Relaxed point defects in Sr2CaTi3O9 (P4/mmm)

Each is one defect in a periodic cell, named by the atoms that it adds and removes. Nearby atoms may have rearranged, and its site needn't be the most stable one. Unless it was free, the lattice is the bulk crystal's, which may come from another functional.

One interstitial He atom (Ca2HeO18Sr4Ti6), relaxed in r2SCAN with the lattice free:
31
Lattice="-3.9348 -3.9095 0.0001 -0.0286 7.8477 0 0.0718 -19.6195 -11.6154" pbc="T T T"
O -3.819 -18.068 -9.853
Ti -2.043 -17.676 -9.715
O -2.182 -15.802 -9.746
Ti -1.995 -13.639 -9.69
O -1.506 -11.849 -9.686
O -3.812 -13.493 -9.579
O -1.755 -13.815 -7.756
O -2.022 -9.881 -7.761
Sr 0.035 -11.739 -7.734
Sr -0.039 -7.838 -7.73
O -3.851 -13.764 -5.929
Ti -1.996 -9.781 -5.806
O -1.907 -7.904 -5.807
Ti -2.011 -5.857 -5.811
O -1.921 -3.98 -5.81
O -3.866 -9.841 -5.689
O -2.037 -5.957 -3.856
Sr -0.053 -3.914 -3.887
O -1.797 -2.044 -3.861
Sr -0.007 0.033 -3.884
O -3.855 -1.721 -2.039
O -2.225 -4.03 -1.871
Ti -2.038 -1.867 -1.927
O -1.548 -0.077 -1.932
Ti -2.114 1.943 -1.902
O -3.862 -6.297 -1.765
He -2.598 -0.022 -0.002
Ca -0.044 0.224 -0.001
O -1.678 1.924 -0.001
Ca -0.642 3.943 0
O -2.077 5.717 -0.001
